LiCd2GaS4 (I-42m)

This crystal was derived from CuHg2GaTe4 (I-42m; itself a constructed crystal) by replacing Cu by Li, then replacing Hg by Cd, then replacing Te by S.

Method
We optimised the atoms and lattice with plane-wave HSE06 in VASP, keeping the symmetry. For comparison we relaxed it with r2SCAN (VASP) and the machine-learned potential MACE-MPA-0+D3(BJ).

Computing times, on virtual CPUs of a shared AMD EPYC server
Method | k-points | One run
HSE06 (VASP) | 3×3×3 | not given
r2SCAN (VASP) | 6×6×6 | not given
LAK (VASP) | 6×6×6 | not given
TASK (GPAW) | 6×6×6 | 96 s on 4 CPUs
PBE0 (VASP) | 3×3×3 | not given
MACE-MPA-0+D3(BJ) | n/a | under 1 s on 1 CPU
One run is the wall time to compute the 8-atom cell from scratch, at fixed geometry with those k-points, plus any analysis of its bands, orbitals and charges, which differs between methods. Semilocal runs correct the energies, forces and stresses of HSE06 (VASP) for a coarse k-mesh, and a single run's time leaves them out.

The formation energy's elemental references include the S8 molecule. The HSE06 k-mesh is coarse, which can put its gap about 0.05 eV off.

Structure
The crystal is tetragonal (I-42m). Its primitive cell in POSCAR format:
LiCd2GaS4
1.0
-2.8778 2.8778 5.5169
2.8778 -2.8778 5.5169
2.8778 2.8778 -5.5169
Li Ga S Cd
1 1 4 2
Direct
0 0 0
0.5 0.5 0
0.8489 0.3763 0
0.6237 0.6237 0.4726
0.3763 0.8489 0
0.1511 0.1511 0.5274
0.25 0.75 0.5
0.75 0.25 0.5

Li has 4 S at 2.48 Å; Cd has 4 S at 2.54 Å; Ga has 4 S at 2.29 Å.

Stability
At 0 K, MACE-MPA-0+D3(BJ) finds no imaginary vibration in a supercell of 64 atoms.

Properties
Property | HSE06 | r2SCAN | MACE-MPA-0+D3(BJ)
Band gap (eV) | 3.08 | 2.50 | n/a
Formation energy (eV/atom) | −0.938 | −0.998 | −0.906
Volume per atom (Å³) | 22.84 | 22.75 | 22.37
Bulk modulus (GPa) | n/a | n/a | 51
Harmonic-mean electron mass (m_e) | n/a | 0.233 | n/a
Harmonic-mean hole mass (m_e) | n/a | 0.53 | n/a

In HSE06 the gap is direct; the valence edge is mainly S p; the conduction edge is mainly S s and Cd s.